Relaxed structures from a DFT study of an O vacancy near the interface of amorphous HfO2 on amorphous In2O3

They can include metastable forms and reference structures, such as a clean host or a free molecule. Learned potentials proposed many of the starting structures, and made any amorphous part.

A reaction's end (HHf40In52O157, charge +1), relaxed in r2SCAN:
250
Lattice="11 0 0 0 11 0 0 0 26.2338" pbc="T T T"
O 10.874 9.492 0.027
Hf 7.7 8.152 0.223
Hf 5.588 5.476 0.331
O 9.505 7.145 0.266
O 5.832 9.468 0.256
O 10.985 4.567 0.419
O 3.893 6.442 0.524
In 9.82 0.24 0.616
O 1.065 0.822 0.567
In 1.799 5.695 0.597
O 7.724 0.88 0.723
O 2.719 3.68 0.987
O 2.799 9.664 1.136
In 5.732 0.339 1.391
In 0.764 2.903 1.418
In 4.33 8.278 1.422
O 3.779 1.268 1.591
O 6.503 7.178 1.65
O 8.664 9.342 1.671
O 9.908 1.977 1.885
In 10.714 8.327 1.917
In 7.933 2.859 2.042
O 5.583 4.596 2.104
O 1.502 7.247 2.094
In 2.134 0.144 2.468
O 6.106 2.009 2.638
In 4.193 3.056 2.698
O 1.024 4.744 2.895
O 8.252 4.699 3.063
O 0.205 10.178 3.082
O 5.635 10.139 3.211
O 1.375 1.941 3.29
In 7.497 9.147 3.343
O 4.261 7.466 3.391
In 6.487 5.924 3.462
In 10.161 5.321 3.617
O 10.009 7.44 3.742
In 2.364 6.418 3.793
In 10.295 1.392 3.908
O 8.26 1.956 4.074
O 3.506 4.485 4.176
O 7.152 7.555 4.525
O 2.693 10.524 4.493
In 6.353 0.913 4.554
O 4.348 1.962 4.635
In 1.581 3.582 4.666
O 10.437 3.395 4.754
In 4.248 9.009 4.844
O 7.92 10.4 4.934
In 0.808 9.56 5.046
O 2.247 8.015 5.293
O 6.417 4.976 5.409
In 8.3 3.559 5.475
O 1.279 5.56 5.565
O 10.737 0.442 5.693
O 9.236 5.463 5.682
In 8.957 7.492 5.662
In 4.811 3.667 5.805
In 3.221 0.828 6.119
O 5.124 10.645 6.136
O 6.7 2.358 6.197
O 1.851 2.529 6.452
O 10.381 8.852 6.477
O 4.633 7.859 6.612
In 9.023 10.525 6.656
In 10.768 4.888 7.01
In 2.633 6.689 6.997
In 6.016 6.281 7.141
O 4.178 5.138 7.23
O 7.581 7.834 7.22
O 9.653 3.044 7.41
In 0.348 1.535 7.534
O 4.236 2.269 7.452
O 1.908 10.829 7.581
In 6.031 1.294 7.835
In 5.767 9.271 7.839
O 7.443 10.716 8.049
O 1.572 4.983 8.132
O 10.142 6.459 8.272
O 10.169 0.033 8.403
In 2.954 3.54 8.479
O 7.301 5.099 8.573
O 1.775 7.65 8.639
In 0.392 9.188 8.581
O 4.753 10.865 8.976
In 8.323 7.081 9.066
O 5.838 7.575 9.088
In 8.705 3.411 9.311
O 1.535 2.09 9.359
In 2.702 0.252 9.554
O 6.658 2.312 9.565
In 0.707 6.016 9.722
O 9.59 8.791 9.714
O 10.437 4.322 9.948
In 8.7 10.754 10.001
O 4.04 4.097 10.133
In 6.04 4.394 10.128
O 1.364 9.932 10.447
O 9.377 1.755 10.614
In 5.671 0.719 10.815
O 6.806 9.956 10.776
In 0.385 2.857 11.059
O 7.914 7.201 11.143
In 5.803 7.949 11.106
O 3.685 0.955 11.281
O 7.822 4.167 11.272
O 1.639 4.719 11.477
O 0.453 7.123 11.46
O 5.705 5.818 11.666
In 9.638 8.222 11.826
In 3.636 5.244 11.906
O 3.655 7.439 11.892
In 1.904 8.619 11.954
O 9.112 10.297 12.118
In 8.348 2.519 12.41
O 6.757 1.167 12.501
O 1.048 1.596 12.724
In 7.637 5.727 12.734
O 10.254 3.624 12.846
In 3.157 2.004 12.966
In 0.2 5.482 12.955
O 4.483 3.558 13.068
O 5.857 8.729 13.058
O 0.087 8.936 13.329
In 7.257 10.277 13.266
In 10.675 10.962 13.348
O 9.425 6.696 13.372
O 2.975 9.222 13.657
O 9.348 1.543 14.039
O 3.839 5.838 14.073
Hf 4.336 7.838 14.093
O 7.267 3.618 14.163
O 1.556 4.008 14.218
O 6.457 6.178 14.436
O 3.918 0.996 14.576
Hf 0.195 2.642 14.601
Hf 5.332 4.331 14.751
O 0.668 6.402 14.81
O 8.539 9.213 14.754
O 0.667 0.556 15.148
Hf 10.325 7.989 15.148
O 6.985 0.481 15.191
In 2.553 10.422 15.351
Hf 2.351 5.486 15.521
Hf 8.05 2.304 15.584
O 5.636 8.423 15.634
O 9.747 3.666 15.664
O 0.998 8.838 15.798
O 3.587 3.827 15.922
O 3.22 7.326 16.05
Hf 5.054 0.935 16.216
O 5.964 2.738 16.241
O 9.036 6.503 16.151
Hf 7.027 6.904 16.338
H 5.189 8.83 16.389
Hf 8.114 10.168 16.54
O 9.239 0.888 16.618
O 0.949 2.509 16.601
O 5.659 5.406 16.659
O 9.831 9.107 16.968
Hf 9.379 4.818 17.271
Hf 0.139 0.838 17.431
O 1.82 5.104 17.415
Hf 2.133 8.425 17.351
O 8.052 3.312 17.471
O 7.315 8.494 17.497
O 6.195 10.814 17.469
O 3.645 1.192 17.631
Hf 2.598 3.152 17.67
Hf 6.263 4.102 18.012
O 0.586 7.357 18.115
O 7.605 5.735 18.203
O 1.14 10.226 18.186
O 4.443 3.476 18.552
O 10.614 4.48 18.758
O 8.504 10.311 18.813
O 1.507 1.678 18.934
O 10.078 1.577 19.046
Hf 10.168 8.73 18.969
O 3.211 9.053 19.052
Hf 6.542 9.71 19.108
Hf 2.903 0.127 19.374
Hf 1.213 5.828 19.395
O 5.817 7.898 19.425
O 2.14 3.899 19.646
O 3.129 6.341 19.574
O 8.986 7.395 19.831
O 4.931 10.697 19.948
Hf 0.225 2.954 20.121
O 6.151 4.53 20.085
Hf 7.135 6.48 20.226
Hf 8.93 0.606 20.448
Hf 4.111 3.671 20.53
Hf 4.01 7.75 20.508
O 10.461 10.048 20.462
O 7.187 1.832 20.582
O 0.445 7.575 20.595
O 3.673 1.709 20.766
O 7.188 10.267 21.05
O 0.281 4.977 21.159
O 8.461 5.19 21.238
O 1.979 10.747 21.203
O 9.574 2.522 21.331
Hf 5.629 0.792 21.546
O 5.453 6.71 21.511
Hf 7.462 3.535 21.805
Hf 9.881 6.604 21.849
Hf 0.854 9.17 21.831
O 1.092 2.514 21.969
O 3.2 4.733 21.964
O 7.808 7.603 22.01
O 5.375 2.879 22.14
O 2.767 8.109 22.053
O 9.229 0.206 22.428
O 9.997 8.573 22.692
O 4.251 10.959 22.741
Hf 2.475 1.099 22.811
Hf 8.029 9.595 22.904
Hf 1.313 4.483 22.998
O 6.46 4.825 23.156
O 0.666 6.514 23.153
Hf 10.221 1.827 23.28
Hf 6.455 6.837 23.381
O 6.761 0.347 23.522
O 8.189 2.813 23.502
Hf 4.438 4.417 23.606
O 6.144 8.867 23.623
O 0.788 0.586 23.726
O 3.004 2.834 23.809
O 9.243 6.295 23.892
O 1.161 9.047 23.88
O 10.753 3.698 23.988
O 4.546 6.453 23.967
Hf 2.616 7.322 24.022
O 2.49 5.238 24.486
Hf 5.016 10.325 24.542
Hf 10.462 7.891 24.715
O 8.563 9.041 24.822
O 3.11 0.445 24.866
O 3.528 8.921 24.932
O 9.372 1.187 25.032
Hf 7.428 1.802 25.098
In 9.403 4.772 25.344
O 6.883 6.571 25.41
O 4.995 3.889 25.489
O 5.478 1.139 25.589
O 1.262 7.339 25.614
Hf 1.8 10.093 25.61
In 3.553 2.252 25.875
O 7.825 3.627 26.193

A reaction's end (HHf40In52O157, charge +1), relaxed in r2SCAN:
250
Lattice="11 0 0 0 11 0 0 0 26.2338" pbc="T T T"
O 9.485 7.101 0.239
Hf 7.682 8.126 0.241
O 5.807 9.448 0.213
Hf 5.534 5.49 0.34
O 10.983 4.562 0.427
O 1.048 0.818 0.532
O 3.847 6.462 0.5
In 9.807 0.216 0.629
O 7.716 0.828 0.708
In 1.772 5.707 0.697
O 2.714 3.678 0.959
O 2.784 9.699 1.071
In 5.723 0.324 1.379
In 0.764 2.881 1.388
In 4.276 8.29 1.442
O 3.782 1.272 1.567
O 6.454 7.166 1.614
O 8.665 9.308 1.655
O 9.893 1.971 1.864
In 10.738 8.348 1.926
In 7.934 2.894 2.052
O 5.574 4.594 2.092
O 1.559 7.325 2.113
In 2.136 0.149 2.449
O 6.118 2.005 2.602
In 4.199 3.05 2.7
O 1.065 4.806 2.873
O 8.279 4.796 2.903
O 0.2 10.208 3.056
O 5.626 10.137 3.184
O 1.382 1.962 3.252
In 6.508 5.931 3.442
O 4.271 7.472 3.397
In 7.5 9.192 3.35
In 10.163 5.319 3.583
O 10.074 7.444 3.735
In 2.376 6.449 3.833
In 10.29 1.415 3.899
O 8.264 2.052 4.075
O 3.531 4.488 4.174
In 6.373 0.957 4.548
O 7.193 7.565 4.489
O 2.706 10.547 4.469
O 4.386 1.97 4.631
In 1.607 3.594 4.649
O 10.467 3.422 4.712
In 4.258 9.026 4.846
O 7.959 10.479 4.891
In 0.828 9.59 5.035
O 2.269 8.048 5.325
O 6.458 4.974 5.381
In 8.35 3.567 5.563
O 1.35 5.567 5.592
In 9.004 7.51 5.629
O 10.76 0.475 5.683
O 9.278 5.477 5.669
In 4.834 3.683 5.807
In 3.251 0.837 6.12
O 5.143 10.644 6.125
O 6.732 2.373 6.218
O 1.892 2.545 6.438
O 10.41 8.879 6.473
O 4.665 7.855 6.614
In 9.047 10.544 6.64
In 10.836 4.942 7.005
In 2.694 6.722 7.035
In 6.076 6.287 7.102
O 7.623 7.858 7.175
O 4.238 5.143 7.268
O 9.724 3.095 7.421
In 0.396 1.562 7.531
O 4.268 2.276 7.46
O 1.929 10.842 7.605
In 5.795 9.281 7.812
In 6.07 1.321 7.857
O 7.471 10.722 8.052
O 1.628 5.018 8.181
O 10.192 6.486 8.281
O 10.198 0.072 8.397
In 3.022 3.572 8.5
O 7.359 5.105 8.568
In 0.433 9.233 8.558
O 1.826 7.7 8.689
In 8.35 7.106 9.035
O 4.785 10.879 8.993
O 5.956 7.576 9.07
In 8.78 3.453 9.317
O 1.604 2.118 9.398
In 2.731 0.259 9.578
O 6.722 2.327 9.6
In 0.745 6.085 9.738
O 9.623 8.81 9.697
O 10.477 4.397 10.025
In 8.722 10.778 9.95
In 6.096 4.429 10.126
O 4.106 4.035 10.212
O 1.359 9.988 10.542
O 9.46 1.762 10.668
In 5.709 0.741 10.801
O 6.856 9.985 10.834
In 0.468 2.923 11.069
O 7.969 7.19 11.148
In 5.849 7.947 11.074
O 7.882 4.228 11.278
O 3.731 0.761 11.409
O 1.682 4.779 11.543
O 0.526 7.198 11.529
O 3.772 7.42 11.657
O 5.758 5.783 11.78
In 9.701 8.23 11.777
In 3.681 5.259 11.917
In 2.109 8.604 11.883
O 9.16 10.248 12.091
In 8.359 2.567 12.37
O 6.758 1.221 12.528
O 1.113 1.666 12.791
In 7.704 5.769 12.765
O 10.27 3.679 12.879
In 3.249 1.862 13.044
In 0.213 5.536 12.96
In 10.684 0.101 13.125
O 6.058 8.691 13.055
O 4.412 3.517 13.213
In 7.329 10.324 13.208
O 9.481 6.846 13.431
O 0.32 9.144 13.523
O 3.2 8.947 13.753
O 9.325 1.591 14.01
O 7.249 3.728 14.164
O 3.879 5.91 14.203
Hf 4.778 7.791 14.235
O 1.49 4.067 14.301
O 6.499 6.248 14.494
Hf 0.151 2.665 14.624
O 3.705 0.628 14.738
Hf 5.318 4.384 14.783
O 0.711 6.516 14.783
O 8.571 9.246 14.796
In 2.092 10.204 14.884
O 0.522 0.525 15.142
O 6.964 0.545 15.169
Hf 10.401 8.086 15.166
Hf 8.019 2.378 15.546
Hf 2.29 5.475 15.519
O 9.723 3.73 15.662
O 5.699 8.371 15.867
O 3.54 3.846 15.963
O 1.284 8.687 15.992
Hf 5.04 0.942 16.206
O 5.908 2.765 16.208
O 9.126 6.627 16.222
Hf 7.042 6.992 16.421
O 3.324 7.222 16.511
Hf 8.094 10.286 16.494
O 9.173 1.006 16.606
O 0.894 2.438 16.606
O 5.589 5.483 16.702
O 10.058 9.545 16.904
H 4.088 6.823 16.96
Hf 9.362 4.861 17.274
Hf 0.104 0.737 17.41
O 7.992 3.373 17.43
O 1.623 5.066 17.361
O 6.106 10.706 17.365
O 3.629 1.137 17.579
O 7.734 8.506 17.644
Hf 2.518 3.167 17.666
Hf 2.049 8.327 17.787
Hf 6.206 4.12 18.009
O 1.485 10.32 18.015
O 7.57 5.753 18.2
O 0.325 7.4 18.199
O 4.391 3.429 18.554
O 10.512 4.442 18.803
Hf 9.723 8.695 18.794
O 8.353 10.481 18.766
O 1.505 1.703 18.939
O 10.102 1.501 19.058
Hf 6.455 9.737 19.091
O 3.309 9.151 19.216
O 2.855 6.651 19.265
Hf 2.925 0.202 19.408
O 5.794 7.881 19.357
Hf 1.032 5.791 19.457
O 2.115 3.966 19.635
O 8.96 7.257 19.894
O 4.987 10.894 19.87
Hf 0.205 2.903 20.147
O 6.095 4.509 20.06
O 10.379 9.872 20.246
Hf 7.089 6.438 20.252
Hf 8.896 0.607 20.44
Hf 4.088 3.611 20.547
Hf 3.956 7.678 20.523
O 7.183 1.812 20.589
O 0.467 7.391 20.729
O 3.568 1.707 20.841
O 7.157 10.214 21.029
O 0.222 4.877 21.2
O 8.414 5.131 21.235
O 1.865 10.727 21.184
O 9.552 2.477 21.329
O 5.408 6.683 21.479
Hf 5.647 0.77 21.602
Hf 7.444 3.494 21.83
Hf 0.779 9.1 21.767
O 3.198 4.773 21.897
Hf 9.837 6.527 21.89
O 1.056 2.457 21.978
O 7.758 7.56 22.008
O 2.728 8.058 22.031
O 5.363 2.837 22.132
O 9.29 0.113 22.371
O 9.957 8.517 22.658
O 4.221 10.887 22.693
Hf 2.456 1.049 22.806
Hf 8.009 9.549 22.89
Hf 1.29 4.419 23.033
O 6.42 4.808 23.123
O 0.598 6.421 23.228
Hf 10.203 1.772 23.297
Hf 6.449 6.81 23.418
O 6.751 0.314 23.471
O 8.178 2.755 23.493
Hf 4.402 4.42 23.604
O 6.111 8.839 23.588
O 0.785 0.566 23.788
O 2.969 2.831 23.755
O 1.113 9.004 23.832
O 9.162 6.253 23.888
O 10.73 3.644 24.011
O 4.53 6.454 23.954
Hf 2.575 7.292 24.037
O 2.507 5.208 24.452
Hf 4.993 10.281 24.54
Hf 10.438 7.85 24.715
O 3.121 0.449 24.829
O 8.524 8.982 24.794
O 3.48 8.92 24.884
O 9.344 1.102 25.007
Hf 7.419 1.779 25.125
In 9.392 4.781 25.385
O 6.866 6.533 25.41
O 4.988 3.886 25.465
O 5.474 1.117 25.554
O 1.24 7.303 25.621
Hf 1.755 10.117 25.554
In 3.555 2.248 25.862
O 7.839 3.572 26.169
O 10.852 9.468 26.228

A reaction's end (HHf40In52O157, charge +1), relaxed in r2SCAN:
250
Lattice="11 0 0 0 11 0 0 0 26.2338" pbc="T T T"
O 10.869 9.488 0.009
Hf 7.703 8.134 0.222
Hf 5.615 5.453 0.346
O 9.512 7.137 0.258
O 5.816 9.449 0.262
O 10.994 4.573 0.423
O 3.916 6.42 0.512
In 9.822 0.233 0.622
O 1.06 0.826 0.563
In 1.817 5.693 0.565
O 7.721 0.874 0.734
O 2.722 3.676 0.982
O 2.781 9.676 1.099
In 5.726 0.326 1.397
In 0.768 2.905 1.423
In 4.283 8.269 1.396
O 3.78 1.265 1.59
O 6.537 7.134 1.638
O 8.666 9.335 1.663
O 9.909 1.975 1.886
In 10.733 8.315 1.898
In 7.932 2.848 2.055
O 5.589 4.578 2.121
O 1.535 7.243 2.071
In 2.129 0.139 2.454
O 6.105 1.996 2.645
In 4.192 3.046 2.709
O 1.034 4.747 2.906
O 8.263 4.689 3.073
O 0.21 10.168 3.074
O 5.646 10.145 3.231
O 1.384 1.94 3.289
In 7.509 9.156 3.344
O 4.269 7.477 3.373
In 6.504 5.918 3.462
In 10.17 5.317 3.625
O 10.038 7.437 3.735
In 2.372 6.412 3.786
In 10.302 1.39 3.911
O 8.265 1.95 4.083
O 3.511 4.485 4.185
O 7.172 7.554 4.513
O 2.698 10.528 4.496
In 6.359 0.915 4.565
O 4.356 1.966 4.65
O 10.44 3.388 4.747
In 1.582 3.582 4.677
In 4.257 9.013 4.839
O 7.927 10.398 4.945
In 0.817 9.555 5.041
O 2.263 8.01 5.281
O 6.428 4.981 5.413
In 8.318 3.558 5.483
O 1.282 5.56 5.58
O 10.749 0.442 5.698
O 9.255 5.465 5.691
In 8.975 7.495 5.655
In 4.819 3.676 5.815
In 3.226 0.831 6.131
O 6.713 2.364 6.207
O 5.128 10.65 6.151
O 1.86 2.53 6.459
O 10.396 8.855 6.476
O 4.646 7.869 6.623
In 9.034 10.521 6.662
In 10.777 4.915 7.045
In 2.644 6.695 6.996
In 6.04 6.293 7.138
O 4.198 5.151 7.244
O 7.602 7.852 7.202
O 9.667 3.058 7.414
In 0.36 1.545 7.542
O 4.243 2.283 7.463
O 1.917 10.84 7.607
In 5.775 9.282 7.846
In 6.039 1.313 7.851
O 7.45 10.727 8.065
O 1.596 5.001 8.153
O 10.13 6.472 8.309
O 10.174 0.047 8.408
In 2.979 3.558 8.508
O 7.306 5.11 8.579
O 1.758 7.669 8.611
In 0.401 9.214 8.602
O 4.76 10.886 8.994
In 8.3 7.117 9.09
O 5.937 7.597 9.104
In 8.719 3.44 9.311
O 1.558 2.099 9.376
In 2.706 0.252 9.585
O 6.67 2.332 9.581
In 0.729 6.052 9.736
O 9.591 8.813 9.724
O 10.47 4.331 9.926
In 8.686 10.767 9.996
O 4.067 4.08 10.177
In 6.057 4.429 10.152
O 1.381 9.932 10.5
O 9.384 1.766 10.618
In 5.668 0.754 10.827
O 6.789 9.981 10.831
In 0.403 2.887 11.059
In 5.748 7.955 11.139
O 7.918 7.235 11.185
O 3.684 0.931 11.336
O 7.856 4.224 11.265
O 1.653 4.732 11.498
O 0.474 7.144 11.487
O 3.632 7.414 11.457
O 5.727 5.814 11.737
In 9.674 8.232 11.833
In 3.643 5.308 11.909
In 2.016 8.583 11.969
O 9.114 10.287 12.101
In 8.346 2.566 12.386
O 6.76 1.212 12.509
O 1.046 1.625 12.735
O 10.254 3.654 12.834
In 7.65 5.774 12.779
In 3.147 2.02 12.991
In 0.208 5.5 12.964
O 4.437 3.573 13.123
O 5.9 8.72 13.119
In 7.264 10.293 13.235
In 10.64 0.016 13.28
O 9.45 6.755 13.415
O 0.187 9.011 13.359
O 3.148 8.996 13.718
O 9.328 1.579 14.01
O 7.249 3.715 14.145
O 3.886 5.913 14.104
O 1.524 4.04 14.254
O 6.455 6.265 14.499
Hf 4.662 7.814 14.456
O 3.768 0.875 14.611
Hf 0.17 2.665 14.613
Hf 5.314 4.373 14.772
O 0.717 6.487 14.757
O 8.635 9.271 14.762
O 0.615 0.527 15.118
O 6.955 0.489 15.147
Hf 10.408 8.062 15.149
In 2.361 10.326 15.097
Hf 8.004 2.341 15.548
Hf 2.351 5.55 15.533
O 9.723 3.714 15.63
O 3.56 3.883 15.938
O 5.852 8.437 15.908
O 1.147 8.8 15.856
Hf 5.017 0.869 16.201
O 5.912 2.705 16.205
O 9.139 6.607 16.226
O 3.287 7.281 16.223
Hf 7.059 6.966 16.449
H 3.636 9.916 16.416
Hf 8.103 10.241 16.505
O 9.168 0.984 16.586
O 0.899 2.447 16.597
O 5.679 5.412 16.67
O 10.049 9.565 16.948
Hf 9.378 4.833 17.257
Hf 0.095 0.75 17.417
O 8.018 3.339 17.42
O 1.661 5.093 17.36
O 6.191 10.766 17.425
Hf 2.193 8.385 17.523
O 3.645 1.226 17.592
Hf 2.539 3.177 17.651
O 7.791 8.481 17.685
Hf 6.232 4.087 18.005
O 1.492 10.366 17.96
O 0.481 7.462 18.139
O 7.603 5.719 18.228
O 4.395 3.486 18.549
O 10.547 4.47 18.784
Hf 9.846 8.692 18.814
O 8.406 10.469 18.806
O 1.498 1.713 18.942
O 10.09 1.546 19.055
Hf 6.514 9.733 19.103
O 3.258 9.126 19.164
O 2.989 6.522 19.332
Hf 2.919 0.191 19.363
Hf 1.107 5.841 19.398
O 5.829 7.883 19.353
O 2.121 3.961 19.632
O 8.997 7.264 19.9
O 4.972 10.826 19.888
Hf 0.217 2.942 20.13
O 6.123 4.5 20.078
Hf 7.116 6.441 20.23
O 10.433 9.923 20.266
Hf 8.916 0.626 20.444
Hf 4.09 3.649 20.532
Hf 3.987 7.705 20.474
O 7.189 1.825 20.599
O 0.468 7.439 20.668
O 3.625 1.721 20.81
O 7.163 10.243 21.055
O 0.251 4.921 21.183
O 1.907 10.758 21.184
O 9.565 2.506 21.341
O 8.424 5.153 21.265
O 5.434 6.691 21.474
Hf 5.631 0.791 21.566
Hf 0.815 9.123 21.738
Hf 7.445 3.515 21.833
O 3.196 4.764 21.935
Hf 9.868 6.552 21.856
O 1.074 2.485 21.977
O 7.776 7.59 22.014
O 2.754 8.084 22.007
O 5.365 2.864 22.148
O 9.298 0.141 22.389
O 9.986 8.54 22.649
O 4.24 10.923 22.72
Hf 2.46 1.072 22.804
Hf 8.03 9.568 22.89
Hf 1.306 4.45 23.011
O 6.434 4.818 23.162
O 0.648 6.468 23.194
Hf 10.217 1.801 23.29
Hf 6.433 6.832 23.38
O 6.766 0.344 23.509
O 8.192 2.799 23.518
Hf 4.418 4.418 23.607
O 6.139 8.861 23.626
O 0.796 0.603 23.799
O 2.983 2.836 23.784
O 1.141 9.044 23.816
O 9.226 6.278 23.9
O 4.519 6.462 23.925
O 10.751 3.669 24.005
Hf 2.596 7.321 23.986
O 2.493 5.23 24.49
Hf 5.008 10.312 24.538
Hf 10.461 7.876 24.691
O 8.564 9.016 24.804
O 3.125 0.448 24.853
O 3.507 8.922 24.9
O 9.351 1.145 25.024
Hf 7.42 1.79 25.111
In 9.406 4.765 25.353
O 6.869 6.567 25.396
O 4.992 3.882 25.482
O 5.479 1.123 25.59
O 1.272 7.363 25.601
Hf 1.773 10.102 25.557
In 3.549 2.247 25.87
O 7.819 3.624 26.202

A reaction's end (HHf40In52O157, charge +1), relaxed in r2SCAN:
250
Lattice="11 0 0 0 11 0 0 0 26.2338" pbc="T T T"
O 10.866 9.482 0.003
Hf 7.7 8.119 0.225
Hf 5.624 5.441 0.344
O 9.512 7.138 0.27
O 5.802 9.435 0.269
O 10.987 4.561 0.413
O 3.918 6.399 0.501
In 9.813 0.221 0.631
O 1.048 0.826 0.556
In 1.815 5.675 0.557
O 7.714 0.864 0.734
O 2.715 3.664 0.977
O 2.766 9.681 1.089
In 5.718 0.316 1.399
In 0.757 2.896 1.414
In 4.248 8.256 1.372
O 3.774 1.26 1.589
O 6.539 7.106 1.623
O 8.658 9.335 1.661
O 9.896 1.97 1.892
In 10.737 8.307 1.889
In 7.921 2.85 2.055
O 5.593 4.565 2.12
O 1.548 7.241 2.052
In 2.117 0.141 2.448
O 6.101 1.986 2.645
In 4.189 3.042 2.704
O 1.025 4.745 2.892
O 8.264 4.697 3.049
O 0.204 10.165 3.06
O 5.639 10.156 3.246
O 1.371 1.942 3.285
In 7.506 9.177 3.345
O 4.266 7.486 3.357
In 6.508 5.919 3.454
In 10.164 5.318 3.613
O 10.061 7.442 3.735
In 2.372 6.416 3.774
In 10.29 1.408 3.919
O 8.254 1.974 4.094
O 3.508 4.49 4.17
O 7.182 7.559 4.493
O 2.686 10.541 4.496
In 6.35 0.927 4.575
O 4.35 1.976 4.652
In 1.583 3.588 4.663
O 10.44 3.401 4.765
In 4.249 9.025 4.823
O 7.922 10.416 4.948
In 0.804 9.557 5.026
O 2.258 8.02 5.262
O 6.426 4.988 5.41
In 8.305 3.57 5.5
O 1.284 5.57 5.561
In 8.979 7.508 5.645
O 10.74 0.451 5.696
O 9.241 5.477 5.67
In 4.811 3.688 5.812
In 3.215 0.841 6.135
O 6.701 2.374 6.221
O 5.114 10.666 6.156
O 1.854 2.542 6.45
O 10.392 8.87 6.472
O 4.64 7.885 6.608
In 9.024 10.528 6.67
In 10.77 4.926 7.01
In 2.636 6.711 6.979
In 6.034 6.312 7.133
O 4.186 5.173 7.219
O 7.6 7.869 7.181
O 9.655 3.085 7.43
In 0.345 1.569 7.533
O 4.231 2.296 7.467
O 1.908 10.866 7.625
In 5.755 9.309 7.83
In 6.027 1.335 7.873
O 1.571 5.01 8.137
O 7.438 10.743 8.072
O 10.108 6.464 8.288
O 10.162 0.078 8.408
In 2.963 3.579 8.499
O 7.298 5.13 8.586
O 1.74 7.684 8.584
In 0.421 9.26 8.6
O 4.746 10.902 9.019
In 8.298 7.15 9.073
O 5.951 7.642 9.09
In 8.709 3.482 9.329
O 1.52 2.135 9.364
In 2.693 0.306 9.608
O 6.645 2.352 9.608
In 0.711 6.072 9.708
O 9.605 8.838 9.71
O 10.442 4.376 9.991
In 8.685 10.787 10.001
O 4.05 4.189 10.123
In 6.046 4.453 10.162
O 1.382 9.961 10.505
O 9.346 1.794 10.632
In 5.633 0.791 10.847
O 6.79 10.038 10.864
In 0.372 2.882 11.063
In 5.75 8.012 11.123
O 7.933 7.286 11.166
O 3.652 1.109 11.314
O 7.832 4.232 11.297
O 3.633 7.476 11.389
O 1.671 4.713 11.512
O 0.499 7.149 11.466
O 5.741 5.896 11.695
In 9.7 8.244 11.817
In 3.649 5.402 11.867
In 2.017 8.613 11.981
O 9.134 10.305 12.109
In 8.333 2.579 12.427
O 6.697 1.224 12.577
O 1.036 1.61 12.728
In 7.645 5.831 12.747
O 10.261 3.648 12.86
In 0.208 5.492 12.924
In 3.067 2.254 12.964
O 4.485 3.718 13.015
O 5.912 8.723 13.127
In 7.298 10.276 13.245
In 10.669 10.988 13.32
O 9.467 6.748 13.387
O 0.175 8.972 13.358
H 5.374 1.368 13.623
O 3.123 8.973 13.724
O 9.331 1.571 14.022
O 3.896 5.94 14.112
O 4.555 1.269 14.195
O 7.24 3.654 14.168
O 1.625 3.924 14.216
O 6.483 6.238 14.491
Hf 4.641 7.834 14.457
Hf 0.173 2.636 14.628
O 0.728 6.41 14.744
Hf 5.338 4.35 14.758
O 8.665 9.252 14.779
O 0.614 0.515 15.13
Hf 10.45 8.036 15.141
O 7.013 0.478 15.168
In 2.52 10.341 15.28
Hf 2.382 5.522 15.517
Hf 8.03 2.333 15.594
O 9.744 3.713 15.642
O 3.59 3.843 15.915
O 5.837 8.426 15.921
O 1.173 8.756 15.88
Hf 5.043 0.847 16.199
O 9.145 6.603 16.209
O 3.283 7.272 16.248
O 5.957 2.699 16.278
Hf 7.063 6.957 16.434
Hf 8.134 10.232 16.512
O 9.193 0.978 16.614
O 0.917 2.432 16.602
O 5.687 5.404 16.657
O 10.08 9.584 16.972
Hf 9.398 4.843 17.258
O 1.684 5.073 17.346
Hf 0.126 0.703 17.4
O 6.185 10.742 17.408
O 8.06 3.347 17.455
O 3.688 1.221 17.605
Hf 2.148 8.284 17.582
Hf 2.551 3.163 17.652
O 7.811 8.47 17.682
Hf 6.245 4.077 17.994
O 1.507 10.302 17.998
O 0.405 7.389 18.135
O 7.605 5.722 18.221
O 4.396 3.511 18.553
O 10.56 4.436 18.784
Hf 9.818 8.673 18.813
O 8.39 10.461 18.808
O 1.528 1.69 18.929
O 10.125 1.492 19.063
O 3.342 9.118 19.1
Hf 6.506 9.72 19.101
O 2.923 6.59 19.267
Hf 2.94 0.171 19.356
Hf 1.082 5.804 19.414
O 5.846 7.864 19.353
O 2.127 3.949 19.634
O 8.996 7.238 19.913
O 4.988 10.825 19.896
Hf 0.229 2.903 20.123
O 6.144 4.471 20.084
Hf 7.118 6.414 20.231
O 10.415 9.89 20.274
Hf 8.923 0.603 20.446
Hf 3.986 7.697 20.449
Hf 4.104 3.622 20.536
O 7.197 1.803 20.608
O 0.471 7.417 20.672
O 3.627 1.702 20.818
O 7.165 10.216 21.058
O 0.246 4.892 21.187
O 1.915 10.728 21.171
O 9.573 2.481 21.337
O 8.433 5.132 21.272
O 5.418 6.67 21.456
Hf 5.645 0.772 21.579
Hf 0.808 9.105 21.734
Hf 7.449 3.498 21.832
O 3.202 4.75 21.923
Hf 9.867 6.531 21.863
O 1.08 2.457 21.971
O 7.77 7.565 22.021
O 2.759 8.074 21.986
O 5.372 2.843 22.158
O 9.299 0.119 22.394
O 9.981 8.517 22.653
O 4.242 10.901 22.72
Hf 2.467 1.051 22.794
Hf 8.029 9.546 22.89
Hf 1.312 4.426 23.006
O 6.431 4.809 23.156
O 0.66 6.448 23.181
Hf 10.22 1.776 23.29
Hf 6.411 6.822 23.373
O 6.768 0.33 23.512
O 8.199 2.79 23.523
Hf 4.418 4.402 23.606
O 6.133 8.85 23.625
O 0.802 0.577 23.794
O 2.982 2.821 23.774
O 1.138 9.025 23.809
O 9.244 6.256 23.91
O 4.505 6.45 23.911
O 10.761 3.643 24.002
Hf 2.585 7.304 23.974
O 2.493 5.211 24.485
Hf 5.003 10.296 24.542
Hf 10.456 7.86 24.696
O 3.126 0.44 24.848
O 8.559 9 24.805
O 3.497 8.908 24.898
O 9.352 1.131 25.028
Hf 7.419 1.772 25.11
In 9.403 4.727 25.338
O 6.865 6.559 25.382
O 4.991 3.87 25.48
Hf 1.762 10.102 25.542
O 5.476 1.109 25.589
O 1.266 7.341 25.594
In 3.547 2.238 25.867
O 7.808 3.612 26.199
